Relaxed crystal structures

VO2 (P42/mnm), relaxed in HSE06:
{"group": "P4_2/mnm", "cell": {"a": 4.417, "c": 2.974}, "sites": [["V", "2a", 0, 0, 0], ["O", "4f", 0.2987, 0.2987, 0]]}

V7O3 (C2/m), relaxed in r2SCAN:
{"group": "C2/m", "cell": {"a": 9.827, "b": 2.855, "c": 7.882, "beta": 87.64}, "sites": [["V", "2d", 0, 0.5, 0.5], ["V", "4i", 0.0829, 0, 0.2429], ["V", "4i", 0.2118, 0, 0.6391], ["V", "4i", 0.3486, 0, 0.0406], ["O", "2a", 0, 0, 0], ["O", "4i", 0.4276, 0, 0.2722]]}

V7O3 (C2/m), no spin, relaxed in r2SCAN:
{"group": "C2/m", "cell": {"a": 9.82, "b": 2.841, "c": 7.694, "beta": 88.34}, "sites": [["V", "2d", 0, 0.5, 0.5], ["V", "4i", 0.083, 0, 0.2449], ["V", "4i", 0.2111, 0, 0.6394], ["V", "4i", 0.3459, 0, 0.0326], ["O", "2a", 0, 0, 0], ["O", "4i", 0.4256, 0, 0.2683]]}

V7O3 (C2/m), relaxed in r2SCAN:
{"group": "C2/m", "cell": {"a": 9.54, "b": 2.985, "c": 7.755, "beta": 91.65}, "sites": [["V", "2d", 0, 0.5, 0.5], ["V", "4i", 0.0941, 0, 0.2512], ["V", "4i", 0.2002, 0, 0.6077], ["V", "4i", 0.3735, 0, 0.1114], ["O", "2a", 0, 0, 0], ["O", "4i", 0.2773, 0, 0.8547]]}

V7O3 (C2/m), no spin, relaxed in r2SCAN:
{"group": "C2/m", "cell": {"a": 9.445, "b": 2.882, "c": 7.755, "beta": 91.38}, "sites": [["V", "2d", 0, 0.5, 0.5], ["V", "4i", 0.0912, 0, 0.2503], ["V", "4i", 0.1989, 0, 0.6142], ["V", "4i", 0.3769, 0, 0.1227], ["O", "2a", 0, 0, 0], ["O", "4i", 0.2767, 0, 0.8609]]}

EuVO3 (Pnma), relaxed in r2SCAN:
{"group": "Pbnm", "cell": {"a": 5.398, "b": 5.406, "c": 7.779}, "sites": [["Eu", "4c", 0.998, 0.0233, 0.25], ["V", "4b", 0.5, 0, 0], ["O", "4c", 0.053, 0.4934, 0.25], ["O", "8d", 0.7241, 0.2861, 0.0262]]}
